Relaxed structures from a DFT study of Al on Pt's site at the coherent twin boundary on (111) in Pt (Fm-3m)

They can include metastable forms and reference structures, such as a clean host or a free molecule. Learned potentials proposed many of the starting structures, and made any amorphous part.

A guest at one site (AlPt191), relaxed in r2SCAN:
192
Lattice="8.3613 -4.8274 0 0 9.6548 0 0 0 36.4897" pbc="T T T"
Pt 5.574 -3.218 2.236
Pt 6.963 -0.802 2.232
Pt 6.972 4.025 2.232
Pt 0 6.437 2.236
Pt 2.787 6.431 2.232
Pt 1.396 -0.802 2.25
Pt 4.178 -0.802 2.25
Pt 0.003 1.61 2.25
Pt 2.787 1.609 2.273
Pt 5.571 1.61 2.25
Pt 1.394 4.02 2.25
Pt 4.18 4.02 2.25
Pt 2.787 -1.609 4.516
Pt 5.578 -1.61 4.513
Pt 6.971 0.802 4.513
Pt 0.001 3.218 4.516
Pt 5.574 3.218 4.516
Pt 8.357 3.217 4.513
Pt 1.394 5.636 4.513
Pt 4.18 5.636 4.513
Pt 6.965 5.629 4.513
Pt 1.394 0.805 4.554
Pt 4.18 0.805 4.554
Pt 2.787 3.218 4.554
Pt 4.186 -2.39 6.789
Pt 6.985 -2.43 6.789
Pt 2.787 0.026 6.848
Pt 5.602 -0.016 6.789
Pt 1.416 2.401 6.848
Pt 4.158 2.401 6.848
Pt 6.95 2.397 6.789
Pt 0.023 4.821 6.789
Pt 5.551 4.821 6.789
Pt 8.334 4.812 6.789
Pt 2.787 4.859 6.789
Pt 1.388 7.264 6.789
Pt 5.574 -3.218 9.085
Pt 1.401 -0.759 9.085
Pt 4.173 -0.759 9.085
Pt 6.988 -0.816 9.085
Pt 0.043 1.593 9.085
Al 2.787 1.609 9.085
Pt 5.531 1.593 9.085
Pt 1.429 3.994 9.085
Pt 4.145 3.994 9.085
Pt 6.948 4.011 9.085
Pt 0 6.437 9.085
Pt 2.787 6.459 9.085
Pt 2.787 0.026 11.323
Pt 1.416 2.401 11.323
Pt 4.158 2.401 11.323
Pt 4.186 -2.39 11.382
Pt 6.985 -2.43 11.382
Pt 5.602 -0.016 11.382
Pt 6.95 2.397 11.382
Pt 0.023 4.821 11.382
Pt 5.551 4.821 11.382
Pt 8.334 4.812 11.382
Pt 2.787 4.859 11.382
Pt 1.388 7.264 11.382
Pt 1.394 0.805 13.616
Pt 4.18 0.805 13.616
Pt 2.787 3.218 13.616
Pt 2.787 -1.609 13.654
Pt 5.578 -1.61 13.658
Pt 6.971 0.802 13.658
Pt 0.001 3.218 13.654
Pt 5.574 3.218 13.654
Pt 8.357 3.217 13.658
Pt 1.394 5.636 13.658
Pt 4.18 5.636 13.658
Pt 6.965 5.629 13.658
Pt 5.574 -3.218 15.934
Pt 1.396 -0.802 15.92
Pt 4.178 -0.802 15.92
Pt 6.963 -0.802 15.938
Pt 0.003 1.61 15.92
Pt 2.787 1.609 15.898
Pt 5.571 1.61 15.92
Pt 1.394 4.02 15.92
Pt 4.18 4.02 15.92
Pt 6.972 4.025 15.938
Pt 0 6.437 15.934
Pt 2.787 6.431 15.938
Pt 4.181 -2.412 18.208
Pt 6.969 -2.415 18.208
Pt 0.001 0.001 18.202
Pt 2.787 0.002 18.193
Pt 5.573 0.001 18.202
Pt 1.395 2.413 18.193
Pt 4.179 2.413 18.193
Pt 6.967 2.413 18.208
Pt 0.001 4.827 18.208
Pt 2.787 4.826 18.202
Pt 5.573 4.827 18.208
Pt 1.393 7.243 18.208
Pt 2.787 -1.608 20.48
Pt 5.575 -1.609 20.484
Pt 1.393 0.805 20.472
Pt 4.181 0.805 20.472
Pt 6.968 0.804 20.484
Pt 0.001 3.217 20.48
Pt 2.787 3.218 20.472
Pt 5.573 3.217 20.48
Pt 8.36 3.218 20.484
Pt 1.394 5.633 20.484
Pt 4.18 5.633 20.484
Pt 6.967 5.631 20.484
Pt 2.787 1.609 22.748
Pt 5.574 -3.218 22.759
Pt 1.393 -0.803 22.754
Pt 4.181 -0.803 22.754
Pt 6.969 -0.805 22.758
Pt 0.001 1.608 22.754
Pt 5.573 1.608 22.754
Pt 1.395 4.022 22.754
Pt 4.179 4.022 22.754
Pt 6.966 4.022 22.758
Pt 0 6.437 22.759
Pt 2.787 6.438 22.758
Pt 4.181 -2.413 25.029
Pt 6.969 -2.414 25.029
Pt 0 0 25.027
Pt 2.787 0.001 25.026
Pt 5.574 0 25.027
Pt 1.394 2.413 25.026
Pt 4.18 2.413 25.026
Pt 6.967 2.413 25.029
Pt 0.001 4.827 25.029
Pt 2.787 4.827 25.027
Pt 5.573 4.827 25.029
Pt 1.393 7.242 25.029
Pt 6.968 -4.023 27.33
Pt 2.787 -1.61 27.33
Pt 5.574 -1.609 27.33
Pt 1.394 0.805 27.33
Pt 4.181 0.805 27.33
Pt 6.968 0.805 27.33
Pt 0 3.218 27.33
Pt 2.787 3.218 27.33
Pt 5.575 3.218 27.33
Pt 1.393 5.632 27.33
Pt 4.181 5.632 27.33
Pt 0 8.046 27.33
Pt 4.181 -2.413 29.631
Pt 6.969 -2.414 29.631
Pt 0 0 29.633
Pt 2.787 0.001 29.635
Pt 5.574 0 29.633
Pt 1.394 2.413 29.635
Pt 4.18 2.413 29.635
Pt 6.967 2.413 29.631
Pt 0.001 4.827 29.631
Pt 2.787 4.827 29.633
Pt 5.573 4.827 29.631
Pt 1.393 7.242 29.631
Pt 5.574 -3.218 31.901
Pt 1.393 -0.803 31.906
Pt 4.181 -0.803 31.906
Pt 6.969 -0.805 31.902
Pt 0.001 1.608 31.906
Pt 2.787 1.609 31.912
Pt 5.573 1.608 31.906
Pt 1.395 4.022 31.906
Pt 4.179 4.022 31.906
Pt 6.966 4.022 31.902
Pt 0 6.437 31.901
Pt 2.787 6.438 31.902
Pt 2.787 -1.608 34.18
Pt 5.575 -1.609 34.177
Pt 1.393 0.805 34.188
Pt 4.181 0.805 34.188
Pt 6.968 0.804 34.177
Pt 0.001 3.217 34.18
Pt 2.787 3.218 34.188
Pt 5.573 3.217 34.18
Pt 8.36 3.218 34.177
Pt 1.394 5.633 34.177
Pt 4.18 5.633 34.177
Pt 6.967 5.631 34.177
Pt 4.181 -2.412 36.452
Pt 6.969 -2.415 36.452
Pt 0.001 0.001 36.458
Pt 2.787 0.002 36.468
Pt 5.573 0.001 36.458
Pt 1.395 2.413 36.468
Pt 4.179 2.413 36.468
Pt 6.967 2.413 36.452
Pt 0.001 4.827 36.452
Pt 2.787 4.826 36.458
Pt 5.573 4.827 36.452
Pt 1.393 7.243 36.452

A guest at one site (AlPt191), relaxed in r2SCAN:
192
Lattice="8.3613 -4.8274 0 0 9.6548 0 0 0 36.4897" pbc="T T T"
Pt 5.573 -3.218 2.243
Pt 4.185 -0.808 2.241
Pt 6.968 -0.8 2.241
Pt 2.788 1.61 2.243
Pt 5.57 1.607 2.241
Pt 1.393 4.028 2.241
Pt 4.177 4.02 2.241
Pt 0 6.436 2.243
Pt 2.792 6.434 2.241
Pt 1.394 -0.805 2.276
Pt 0 1.61 2.276
Pt 6.967 4.023 2.276
Pt 2.812 -1.624 4.517
Pt 5.601 -1.619 4.521
Pt 4.158 0.786 4.521
Pt 6.963 0.833 4.521
Pt 0 3.247 4.517
Pt 2.76 3.208 4.521
Pt 5.549 3.204 4.517
Pt 4.203 5.614 4.521
Pt 1.398 5.66 4.521
Pt 6.995 -4.039 4.568
Pt 1.366 0.789 4.568
Pt 0 8.077 4.568
Pt 4.187 -2.417 6.78
Pt 6.992 -2.449 6.786
Al 0 0 6.824
Pt 2.745 -0.003 6.786
Pt 5.574 0 6.775
Pt 1.37 2.379 6.786
Pt 4.174 2.41 6.78
Pt 6.986 2.452 6.786
Pt 0 4.835 6.78
Pt 2.787 4.827 6.775
Pt 5.616 4.824 6.786
Pt 1.375 7.279 6.786
Pt 1.384 -0.799 9.044
Pt 0 1.598 9.044
Pt 6.977 4.028 9.044
Pt 5.554 -3.206 9.085
Pt 4.168 -0.789 9.07
Pt 6.961 -0.823 9.07
Pt 2.808 1.621 9.085
Pt 5.594 1.612 9.07
Pt 1.401 4.004 9.07
Pt 4.193 4.038 9.07
Pt 0 6.413 9.085
Pt 2.767 6.44 9.07
Pt 4.173 -2.409 11.376
Pt 6.966 -2.419 11.377
Pt 0 0 11.363
Pt 2.783 0.004 11.377
Pt 5.574 0 11.376
Pt 1.395 2.408 11.377
Pt 4.188 2.418 11.376
Pt 6.973 2.415 11.377
Pt 0 4.819 11.376
Pt 2.787 4.827 11.376
Pt 5.578 4.831 11.377
Pt 1.388 7.242 11.377
Pt 6.967 -4.023 13.647
Pt 2.786 -1.609 13.648
Pt 1.394 0.805 13.647
Pt 0 3.217 13.648
Pt 5.575 3.219 13.648
Pt 0 8.045 13.647
Pt 5.571 -1.608 13.654
Pt 4.183 0.806 13.654
Pt 6.968 0.802 13.654
Pt 2.79 3.219 13.654
Pt 1.393 5.629 13.654
Pt 4.178 5.634 13.654
Pt 5.574 -3.218 15.928
Pt 1.393 -0.804 15.922
Pt 4.18 -0.804 15.928
Pt 6.968 -0.805 15.928
Pt 0 1.609 15.922
Pt 2.787 1.609 15.928
Pt 5.575 1.61 15.928
Pt 1.393 4.022 15.928
Pt 4.181 4.023 15.928
Pt 6.968 4.023 15.922
Pt 0 6.436 15.928
Pt 2.787 6.437 15.928
Pt 4.181 -2.414 18.205
Pt 6.968 -2.414 18.202
Pt 0 0 18.201
Pt 2.787 0 18.202
Pt 5.574 0 18.205
Pt 1.393 2.414 18.202
Pt 4.18 2.413 18.205
Pt 6.967 2.414 18.202
Pt 0 4.828 18.205
Pt 2.787 4.827 18.205
Pt 5.575 4.827 18.202
Pt 1.394 7.242 18.202
Pt 6.968 -4.023 20.479
Pt 2.787 -1.609 20.48
Pt 5.575 -1.609 20.482
Pt 1.393 0.804 20.479
Pt 4.18 0.804 20.482
Pt 6.968 0.805 20.482
Pt 0 3.218 20.48
Pt 2.787 3.218 20.482
Pt 5.574 3.218 20.48
Pt 1.394 5.632 20.482
Pt 4.181 5.632 20.482
Pt 0 8.046 20.479
Pt 5.574 -3.218 22.756
Pt 1.393 -0.804 22.756
Pt 4.18 -0.805 22.756
Pt 6.968 -0.805 22.756
Pt 0 1.609 22.756
Pt 2.787 1.609 22.756
Pt 5.574 1.609 22.756
Pt 1.393 4.023 22.756
Pt 4.181 4.023 22.756
Pt 6.968 4.023 22.756
Pt 0 6.437 22.756
Pt 2.787 6.437 22.756
Pt 4.181 -2.414 25.028
Pt 6.968 -2.414 25.029
Pt 0 0 25.03
Pt 2.786 0 25.029
Pt 5.574 0 25.028
Pt 1.393 2.413 25.029
Pt 4.181 2.414 25.028
Pt 6.968 2.414 25.029
Pt 0 4.827 25.028
Pt 2.787 4.827 25.028
Pt 5.575 4.827 25.029
Pt 1.393 7.242 25.029
Pt 6.967 -4.023 27.334
Pt 2.787 -1.609 27.332
Pt 5.574 -1.609 27.33
Pt 1.394 0.805 27.334
Pt 4.181 0.805 27.33
Pt 6.968 0.804 27.33
Pt 0 3.218 27.332
Pt 2.787 3.218 27.33
Pt 5.574 3.218 27.332
Pt 1.394 5.632 27.33
Pt 4.18 5.632 27.33
Pt 0 8.045 27.334
Pt 4.182 -2.415 29.632
Pt 6.969 -2.414 29.635
Pt 0 0 29.64
Pt 2.786 -0.001 29.635
Pt 5.574 0 29.63
Pt 1.392 2.414 29.635
Pt 4.179 2.413 29.632
Pt 6.967 2.415 29.635
Pt 0 4.83 29.632
Pt 2.787 4.827 29.63
Pt 5.575 4.826 29.635
Pt 1.394 7.242 29.635
Pt 5.575 -3.219 31.905
Pt 1.394 -0.805 31.913
Pt 4.181 -0.805 31.903
Pt 6.968 -0.804 31.903
Pt 0 1.61 31.913
Pt 2.786 1.609 31.905
Pt 5.573 1.609 31.903
Pt 1.393 4.023 31.903
Pt 4.18 4.022 31.903
Pt 6.967 4.023 31.913
Pt 0 6.438 31.905
Pt 2.788 6.436 31.903
Pt 6.969 -4.024 34.189
Pt 2.787 -1.609 34.182
Pt 5.576 -1.609 34.177
Pt 1.392 0.804 34.189
Pt 4.18 0.803 34.177
Pt 6.967 0.806 34.177
Pt 0 3.218 34.182
Pt 2.786 3.218 34.177
Pt 5.574 3.218 34.182
Pt 1.394 5.633 34.177
Pt 4.182 5.631 34.177
Pt 0 8.047 34.189
Pt 4.176 -2.411 36.448
Pt 4.185 2.416 36.448
Pt 0 4.822 36.448
Pt 6.968 -2.417 36.463
Pt 0 0 36.484
Pt 2.784 0.001 36.463
Pt 5.574 0 36.453
Pt 1.393 2.41 36.463
Pt 6.971 2.416 36.463
Pt 2.787 4.827 36.453
Pt 5.577 4.829 36.463
Pt 1.391 7.243 36.463

A guest at one site (AlPt191), relaxed in r2SCAN:
192
Lattice="8.3613 -4.8274 0 0 9.6548 0 0 0 36.4897" pbc="T T T"
Pt 0 0 -0.003
Pt 2.787 0 -0.003
Pt 1.394 2.414 -0.003
Pt 4.205 -0.819 2.242
Pt 6.992 -0.813 2.249
Pt 5.555 1.592 2.249
Pt 8.356 1.634 2.249
Pt 4.156 4.014 2.249
Pt 6.943 4.009 2.242
Pt 1.394 4.051 2.242
Pt 5.594 6.42 2.249
Pt 2.792 6.462 2.249
Pt 1.394 -0.776 2.289
Pt 0.025 1.595 2.289
Pt 2.762 1.595 2.289
Pt 7.009 -4.023 4.513
Pt 2.766 -1.573 4.513
Pt 5.574 -1.609 4.514
Al 1.394 0.805 4.519
Pt 4.139 0.805 4.513
Pt 6.968 0.805 4.514
Pt 0.021 3.182 4.513
Pt 2.766 3.182 4.513
Pt 5.574 3.218 4.514
Pt 1.394 5.632 4.514
Pt 4.181 5.632 4.514
Pt 0.021 8.082 4.513
Pt 0.025 0.015 6.736
Pt 2.762 0.015 6.736
Pt 1.394 2.385 6.736
Pt 6.944 -2.4 6.782
Pt 5.555 0.017 6.775
Pt 8.356 -0.025 6.775
Pt 4.204 2.427 6.782
Pt 6.992 2.422 6.775
Pt 2.792 4.802 6.775
Pt 5.593 4.844 6.775
Pt 1.394 7.214 6.782
Pt 4.156 7.249 6.775
Pt 1.394 -0.801 9.05
Pt 0.003 1.608 9.05
Pt 2.784 1.608 9.05
Pt 4.198 -0.815 9.083
Pt 6.976 -0.805 9.084
Pt 5.57 1.602 9.084
Pt 8.357 1.616 9.084
Pt 1.394 4.043 9.083
Pt 4.172 4.023 9.084
Pt 6.95 4.013 9.083
Pt 2.791 6.444 9.084
Pt 5.578 6.429 9.084
Pt 4.184 -2.415 11.389
Pt 6.974 -2.417 11.378
Pt 0.001 0 11.365
Pt 2.787 0 11.365
Pt 5.577 -0.002 11.389
Pt 1.394 2.413 11.365
Pt 4.175 2.41 11.378
Pt 6.965 2.413 11.389
Pt 0.001 4.831 11.389
Pt 2.787 4.831 11.389
Pt 5.572 4.825 11.389
Pt 1.394 7.248 11.378
Pt 1.394 0.805 13.64
Pt 6.969 -4.024 13.651
Pt 2.787 -1.607 13.651
Pt 5.577 -1.61 13.658
Pt 4.179 0.803 13.651
Pt 6.968 0.805 13.659
Pt 0.002 3.217 13.651
Pt 2.785 3.217 13.651
Pt 5.572 3.217 13.658
Pt 1.394 5.635 13.658
Pt 4.181 5.632 13.659
Pt 0 8.048 13.651
Pt 5.575 -3.218 15.93
Pt 1.394 -0.804 15.924
Pt 4.18 -0.804 15.928
Pt 6.968 -0.805 15.93
Pt 0.001 1.609 15.924
Pt 2.786 1.609 15.924
Pt 5.574 1.609 15.93
Pt 1.394 4.022 15.928
Pt 4.18 4.022 15.93
Pt 6.969 4.023 15.928
Pt 0 6.437 15.93
Pt 2.787 6.437 15.93
Pt 4.181 -2.414 18.206
Pt 6.968 -2.414 18.205
Pt 0 0 18.203
Pt 2.787 0 18.203
Pt 5.574 0 18.206
Pt 1.394 2.413 18.203
Pt 4.18 2.413 18.205
Pt 6.968 2.414 18.206
Pt 0 4.827 18.206
Pt 2.787 4.827 18.206
Pt 5.574 4.827 18.206
Pt 1.394 7.242 18.205
Pt 6.968 -4.023 20.482
Pt 2.787 -1.609 20.482
Pt 5.575 -1.609 20.482
Pt 1.394 0.805 20.481
Pt 4.18 0.804 20.482
Pt 6.968 0.805 20.483
Pt 0 3.218 20.482
Pt 2.787 3.218 20.482
Pt 5.574 3.218 20.482
Pt 1.394 5.632 20.482
Pt 4.181 5.632 20.483
Pt 0 8.046 20.482
Pt 5.575 -3.218 22.758
Pt 1.394 -0.804 22.758
Pt 4.181 -0.805 22.758
Pt 6.968 -0.805 22.758
Pt 0 1.609 22.758
Pt 2.787 1.609 22.758
Pt 5.574 1.609 22.758
Pt 1.394 4.023 22.758
Pt 4.18 4.023 22.758
Pt 6.968 4.023 22.758
Pt 0 6.437 22.758
Pt 2.787 6.437 22.758
Pt 4.18 -2.413 25.029
Pt 6.969 -2.414 25.03
Pt 0.001 0 25.031
Pt 2.787 0 25.031
Pt 5.574 0 25.029
Pt 1.394 2.413 25.031
Pt 4.18 2.413 25.03
Pt 6.968 2.414 25.029
Pt 0 4.827 25.029
Pt 2.787 4.827 25.029
Pt 5.575 4.827 25.029
Pt 1.394 7.242 25.03
Pt 6.968 -4.023 27.333
Pt 2.788 -1.609 27.333
Pt 5.575 -1.61 27.33
Pt 1.394 0.805 27.338
Pt 4.18 0.804 27.333
Pt 6.968 0.805 27.329
Pt 0.001 3.218 27.333
Pt 2.786 3.218 27.333
Pt 5.573 3.218 27.33
Pt 1.394 5.633 27.33
Pt 4.181 5.632 27.329
Pt 0 8.046 27.333
Pt 4.181 -2.414 29.632
Pt 6.968 -2.414 29.634
Pt 0 0 29.64
Pt 2.787 0 29.64
Pt 5.574 0 29.632
Pt 1.394 2.414 29.64
Pt 4.18 2.413 29.634
Pt 6.967 2.414 29.632
Pt 0 4.828 29.632
Pt 2.787 4.828 29.632
Pt 5.574 4.827 29.632
Pt 1.394 7.242 29.634
Pt 5.575 -3.219 31.903
Pt 1.394 -0.803 31.914
Pt 4.18 -0.804 31.907
Pt 6.969 -0.805 31.903
Pt 0.001 1.609 31.914
Pt 2.786 1.609 31.914
Pt 5.574 1.608 31.903
Pt 1.394 4.022 31.907
Pt 4.18 4.023 31.903
Pt 6.969 4.023 31.907
Pt 0 6.438 31.903
Pt 2.788 6.438 31.903
Pt 6.971 -4.022 34.186
Pt 2.785 -1.607 34.186
Pt 5.57 -1.607 34.172
Pt 1.394 0.805 34.204
Pt 4.178 0.806 34.186
Pt 6.968 0.805 34.178
Pt 0 3.215 34.186
Pt 2.787 3.215 34.186
Pt 5.579 3.221 34.172
Pt 1.394 5.627 34.172
Pt 4.181 5.632 34.178
Pt 0.003 8.048 34.186
Pt 4.185 -2.416 36.455
Pt 6.965 -2.412 36.455
Pt 5.578 -0.002 36.455
Pt 4.183 2.415 36.455
Pt 6.964 2.412 36.455
Pt 0 4.832 36.455
Pt 2.787 4.832 36.455
Pt 5.571 4.825 36.455
Pt 1.394 7.238 36.455

A guest at one site (AlPt191), relaxed in r2SCAN:
192
Lattice="8.3613 -4.8274 0 0 9.6548 0 0 0 36.4897" pbc="T T T"
Pt 2.787 0.028 0.012
Pt 1.418 2.4 0.012
Pt 4.156 2.4 0.012
Pt 5.574 -3.218 2.24
Pt 1.414 -0.77 2.239
Pt 4.16 -0.77 2.239
Pt 6.967 -0.804 2.239
Pt 0.041 1.61 2.239
Al 2.787 1.609 2.236
Pt 5.533 1.61 2.239
Pt 1.413 3.987 2.239
Pt 4.161 3.987 2.239
Pt 6.969 4.023 2.239
Pt 0 6.437 2.24
Pt 2.787 6.436 2.239
Pt 6.989 -4.005 4.504
Pt 5.548 -1.6 4.504
Pt 8.336 -1.595 4.511
Pt 1.419 0.819 4.462
Pt 4.155 0.819 4.462
Pt 6.947 0.822 4.504
Pt 2.787 3.189 4.462
Pt 5.599 3.233 4.511
Pt 1.389 5.605 4.504
Pt 4.186 5.605 4.504
Pt 2.787 8.016 4.511
Pt 0.026 8.055 4.504
Pt 6.963 -2.41 6.782
Pt 0 0 6.781
Pt 2.787 -0.001 6.751
Pt 5.574 0 6.781
Pt 8.355 0.002 6.782
Pt 1.392 2.414 6.751
Pt 4.182 2.414 6.751
Pt 6.973 2.418 6.782
Pt 2.787 4.827 6.781
Pt 5.58 4.83 6.782
Pt 1.394 7.235 6.782
Pt 4.18 7.235 6.782
Pt 5.574 -3.218 9.084
Pt 1.39 -0.8 9.076
Pt 4.184 -0.8 9.076
Pt 6.979 -0.811 9.091
Pt 0.002 1.604 9.076
Pt 2.787 1.609 9.056
Pt 5.572 1.604 9.076
Pt 1.399 4.024 9.076
Pt 4.175 4.024 9.076
Pt 6.957 4.016 9.091
Pt 0 6.437 9.084
Pt 2.787 6.449 9.091
Pt 4.182 -2.411 11.385
Pt 6.97 -2.416 11.385
Pt -0.001 0 11.383
Pt 2.787 0.002 11.374
Pt 5.575 0 11.383
Pt 1.395 2.413 11.374
Pt 4.179 2.413 11.374
Pt 6.966 2.411 11.385
Pt 0.003 4.827 11.385
Pt 2.787 4.828 11.383
Pt 5.571 4.827 11.385
Pt 1.393 7.244 11.385
Pt 6.968 -4.022 13.655
Pt 2.787 -1.608 13.655
Pt 5.574 -1.609 13.655
Pt 1.395 0.805 13.651
Pt 4.18 0.805 13.651
Pt 6.967 0.805 13.655
Pt 0.001 3.218 13.655
Pt 2.787 3.217 13.651
Pt 5.574 3.218 13.655
Pt 1.394 5.631 13.655
Pt 4.181 5.631 13.655
Pt 0.001 8.046 13.655
Pt 5.574 -3.218 15.93
Pt 1.394 -0.804 15.929
Pt 4.18 -0.804 15.929
Pt 6.968 -0.804 15.93
Pt 0.001 1.609 15.929
Pt 2.787 1.609 15.927
Pt 5.574 1.609 15.929
Pt 1.394 4.022 15.929
Pt 4.18 4.022 15.929
Pt 6.968 4.023 15.93
Pt 0 6.437 15.93
Pt 2.787 6.436 15.93
Pt 4.181 -2.414 18.207
Pt 6.968 -2.414 18.207
Pt 0 0 18.206
Pt 2.787 0 18.206
Pt 5.574 0 18.206
Pt 1.394 2.414 18.206
Pt 4.18 2.414 18.206
Pt 6.968 2.414 18.207
Pt 0 4.827 18.207
Pt 2.787 4.827 18.206
Pt 5.574 4.827 18.207
Pt 1.393 7.241 18.207
Pt 6.968 -4.023 20.483
Pt 2.787 -1.609 20.484
Pt 5.574 -1.609 20.483
Pt 1.394 0.805 20.484
Pt 4.18 0.805 20.484
Pt 6.968 0.804 20.483
Pt 0.001 3.218 20.484
Pt 2.787 3.218 20.484
Pt 5.574 3.218 20.484
Pt 1.394 5.632 20.483
Pt 4.18 5.632 20.483
Pt 0 8.046 20.483
Pt 5.574 -3.218 22.758
Pt 1.394 -0.804 22.759
Pt 4.18 -0.804 22.759
Pt 6.968 -0.805 22.758
Pt 0 1.609 22.759
Pt 2.787 1.609 22.762
Pt 5.574 1.609 22.759
Pt 1.394 4.022 22.759
Pt 4.18 4.022 22.759
Pt 6.968 4.023 22.758
Pt 0 6.437 22.758
Pt 2.787 6.436 22.758
Pt 4.18 -2.414 25.029
Pt 6.968 -2.413 25.029
Pt 0.002 0.001 25.032
Pt 2.787 0.001 25.035
Pt 5.573 0.001 25.032
Pt 1.394 2.413 25.035
Pt 4.18 2.413 25.035
Pt 6.968 2.414 25.029
Pt 0 4.827 25.029
Pt 2.787 4.826 25.032
Pt 5.575 4.827 25.029
Pt 1.394 7.241 25.029
Pt 6.968 -4.023 27.331
Pt 2.787 -1.609 27.333
Pt 5.574 -1.609 27.331
Pt 1.393 0.804 27.341
Pt 4.181 0.804 27.341
Pt 6.968 0.805 27.331
Pt 0 3.218 27.333
Pt 2.787 3.219 27.341
Pt 5.574 3.218 27.333
Pt 1.393 5.632 27.331
Pt 4.181 5.632 27.331
Pt 0 8.045 27.331
Pt 4.181 -2.412 29.632
Pt 6.969 -2.415 29.632
Pt 0.001 0 29.636
Pt 2.787 0.001 29.643
Pt 5.574 0 29.636
Pt 1.395 2.413 29.643
Pt 4.18 2.413 29.643
Pt 6.967 2.413 29.632
Pt 0.002 4.827 29.632
Pt 2.787 4.827 29.636
Pt 5.573 4.827 29.632
Pt 1.393 7.243 29.632
Pt 5.574 -3.218 31.903
Pt 1.396 -0.802 31.912
Pt 4.178 -0.802 31.912
Pt 6.963 -0.802 31.897
Pt 0.003 1.61 31.912
Pt 2.787 1.609 31.931
Pt 5.571 1.61 31.912
Pt 1.394 4.019 31.912
Pt 4.18 4.019 31.912
Pt 6.972 4.025 31.897
Pt 0 6.437 31.903
Pt 2.787 6.431 31.897
Pt 5.578 -1.611 34.179
Pt 8.359 -1.608 34.179
Pt 1.393 0.804 34.211
Pt 4.181 0.804 34.211
Pt 6.972 0.802 34.179
Pt 2.787 3.219 34.211
Pt 5.576 3.219 34.179
Pt 8.357 3.216 34.179
Pt 1.394 5.637 34.179
Pt 4.18 5.637 34.179
Pt 6.964 5.629 34.179
Pt 2.787 8.043 34.179
Pt 4.186 -2.389 36.463
Pt 6.987 -2.431 36.463
Pt 5.599 -0.014 36.455
Pt 6.949 2.397 36.463
Pt 0.024 4.819 36.463
Pt 5.55 4.819 36.463
Pt 8.337 4.813 36.455
Pt 2.787 4.856 36.455
Pt 1.389 7.266 36.463
